Relaxed structures from a DFT study of Sb on Si's site next to Sn on Si's site in Si (Fd-3m)

They can include metastable forms, forms that only their symmetry keeps from distorting, and reference structures, such as a clean host or a free molecule. Many lattices were held, and may come from another functional. Learned potentials proposed many of the starting structures, and made any amorphous part.

A supercell with the defect (1 Sb, 214 Si and 1 Sn atoms, charge +1), relaxed in r2SCAN:
216
Lattice="16.3327 0 0 0 0 16.3327 0 -16.3327 0" pbc="T T T"
Si 11.567 -15.651 0.682
Si 0.683 -15.649 0.685
Si 6.131 -15.649 0.684
Si 3.408 -12.926 0.682
Si 8.847 -12.929 0.68
Si 14.289 -12.928 0.682
Si 0.683 -10.205 0.684
Si 6.126 -10.208 0.681
Si 11.567 -10.209 0.68
Si 3.406 -7.487 0.683
Si 8.846 -7.488 0.682
Si 14.286 -7.494 0.685
Si 0.681 -4.768 0.683
Si 6.125 -4.768 0.683
Si 11.564 -4.77 0.683
Si 3.406 -2.042 0.683
Si 8.843 -2.045 0.685
Si 14.287 -2.045 0.685
Si 4.769 -14.287 2.039
Si 10.208 -14.288 2.04
Si 15.652 -14.287 2.039
Si 2.047 -11.559 2.034
Si 7.487 -11.568 2.04
Si 12.928 -11.568 2.04
Si 15.651 -8.854 2.034
Si 4.767 -8.846 2.042
Si 10.207 -8.848 2.04
Si 2.045 -6.127 2.041
Si 7.485 -6.127 2.042
Si 12.926 -6.129 2.039
Si 4.766 -3.405 2.041
Si 10.199 -3.407 2.035
Si 15.651 -3.407 2.039
Si 2.046 -0.679 2.039
Si 7.494 -0.678 2.034
Si 12.927 -0.68 2.039
Si 14.289 -15.65 3.398
Si 3.408 -15.649 3.395
Si 8.843 -15.649 3.396
Si 0.681 -12.912 3.384
Si 6.126 -12.928 3.401
Si 11.566 -12.928 3.399
Si 3.406 -10.206 3.402
Si 8.846 -10.207 3.401
Si 14.287 -10.205 3.396
Si 0.684 -7.505 3.383
Si 6.124 -7.486 3.403
Si 11.566 -7.488 3.402
Si 3.404 -4.765 3.403
Si 8.845 -4.768 3.402
Si 14.288 -4.769 3.395
Si 0.682 -2.044 3.394
Si 6.144 -2.045 3.383
Si 11.551 -2.042 3.385
Si 2.049 -14.262 4.733
Si 15.655 -11.556 4.75
Si 15.648 -6.16 4.728
Si 12.902 -3.408 4.734
Si 4.799 -0.676 4.728
Si 15.654 -0.682 4.749
Si 7.489 -14.287 4.758
Si 12.928 -14.289 4.757
Si 4.768 -11.565 4.759
Si 10.208 -11.568 4.76
Si 2.045 -8.847 4.761
Si 7.486 -8.846 4.761
Si 12.926 -8.849 4.759
Si 4.764 -6.124 4.763
Si 10.205 -6.128 4.76
Si 2.04 -3.401 4.758
Si 7.487 -3.405 4.761
Si 10.196 -0.682 4.75
Si 0.681 -15.616 6.075
Si 6.132 -15.649 6.119
Si 11.547 -15.645 6.104
Si 3.407 -12.924 6.12
Si 8.845 -12.926 6.12
Si 14.284 -12.908 6.104
Si 0.681 -10.205 6.121
Si 6.126 -10.206 6.121
Si 11.564 -10.206 6.12
Si 3.404 -7.486 6.124
Si 8.845 -7.487 6.122
Si 14.288 -7.493 6.12
Si 0.678 -4.814 6.075
Si 6.125 -4.765 6.124
Si 11.563 -4.768 6.121
Si 3.453 -2.04 6.074
Si 8.844 -2.042 6.121
Si 14.256 -2.042 6.077
Si 2.179 -0.548 7.348
Si 15.524 -3.537 7.352
Si 4.794 -14.262 7.479
Si 10.2 -14.287 7.482
Si 15.668 -14.252 7.451
Si 2.048 -11.562 7.479
Si 7.493 -11.559 7.48
Si 12.926 -11.561 7.482
Si 10.199 -8.853 7.481
Si 4.767 -8.847 7.483
Si 15.651 -8.848 7.481
Si 12.902 -6.153 7.48
Si 2.04 -6.13 7.487
Si 7.487 -6.127 7.483
Si 4.769 -3.401 7.487
Si 10.202 -3.408 7.48
Si 7.488 -0.679 7.482
Si 12.892 -0.694 7.451
Si 14.154 -15.513 8.729
Sn 0.819 -2.175 8.709
Si 3.452 -15.616 8.847
Si 8.843 -15.649 8.844
Si 0.68 -12.912 8.847
Si 6.143 -12.912 8.847
Si 11.537 -12.899 8.84
Si 3.407 -10.205 8.846
Si 8.843 -10.204 8.844
Si 14.288 -10.204 8.844
Si 0.683 -7.495 8.845
Si 6.144 -7.506 8.844
Si 11.552 -7.504 8.847
Si 3.453 -4.814 8.849
Si 8.844 -4.768 8.847
Si 14.257 -4.812 8.849
Si 6.134 -2.044 8.845
Si 11.552 -2.041 8.848
Si 2.076 -14.252 10.192
Si 7.488 -14.287 10.208
Si 12.878 -14.239 10.218
Si 4.777 -11.556 10.205
Si 10.193 -11.553 10.211
Si 15.652 -11.556 10.208
Si 7.494 -8.854 10.209
Si 2.046 -8.848 10.209
Si 12.926 -8.849 10.208
Si 4.799 -6.16 10.211
Si 10.195 -6.138 10.206
Si 15.654 -6.14 10.206
Si 7.488 -3.407 10.209
Si 12.89 -3.438 10.194
Si 4.778 -0.682 10.206
Si 10.196 -0.68 10.208
Si 2.176 -3.538 10.336
Sb 15.569 -0.602 10.291
Si 6.13 -15.65 11.571
Si 11.555 -15.654 11.568
Si 3.423 -12.909 11.576
Si 8.845 -12.928 11.571
Si 14.292 -12.917 11.568
Si 0.683 -10.204 11.572
Si 6.131 -10.205 11.573
Si 11.567 -10.207 11.571
Si 3.408 -7.493 11.572
Si 8.843 -7.493 11.573
Si 14.288 -7.492 11.572
Si 0.679 -4.812 11.604
Si 6.132 -4.77 11.572
Si 11.546 -4.786 11.577
Si 3.451 -2.042 11.604
Si 8.842 -2.045 11.573
Si 0.798 -15.514 11.706
Si 14.15 -2.163 11.71
Si 4.77 -14.289 12.931
Si 10.205 -14.287 12.933
Si 2.045 -11.561 12.934
Si 7.488 -11.568 12.932
Si 12.927 -11.565 12.933
Si 4.768 -8.849 12.933
Si 10.208 -8.849 12.933
Si 15.652 -8.849 12.934
Si 7.488 -6.129 12.934
Si 12.928 -6.132 12.932
Si 10.2 -3.406 12.934
Si 7.488 -0.68 12.933
Si 15.642 -14.239 12.981
Si 2.047 -6.154 12.958
Si 4.793 -3.408 12.958
Si 15.666 -3.438 12.97
Si 2.076 -0.694 12.968
Si 12.877 -0.671 12.983
Si 8.845 -15.651 14.293
Si 14.292 -15.654 14.305
Si 3.423 -15.646 14.313
Si 0.688 -12.899 14.322
Si 6.128 -12.928 14.294
Si 11.568 -12.93 14.292
Si 3.407 -10.206 14.296
Si 8.847 -10.209 14.293
Si 14.289 -10.207 14.293
Si 0.68 -7.504 14.308
Si 6.126 -7.488 14.294
Si 11.566 -7.49 14.294
Si 3.406 -4.768 14.297
Si 8.844 -4.769 14.296
Si 14.283 -4.786 14.314
Si 0.679 -2.041 14.308
Si 6.142 -2.042 14.309
Si 11.536 -2.05 14.324
Si 2.045 -14.287 15.66
Si 7.488 -14.288 15.652
Si 12.927 -14.288 15.655
Si 4.767 -11.568 15.652
Si 10.208 -11.569 15.652
Si 15.649 -11.554 15.667
Si 2.046 -8.853 15.661
Si 7.487 -8.848 15.653
Si 12.927 -8.849 15.652
Si 4.767 -6.128 15.655
Si 10.207 -6.128 15.653
Si 15.654 -6.139 15.665
Si 2.047 -3.408 15.658
Si 7.492 -3.407 15.661
Si 12.926 -3.406 15.661
Si 4.777 -0.682 15.665
Si 10.192 -0.677 15.668
Si 15.652 -0.68 15.664
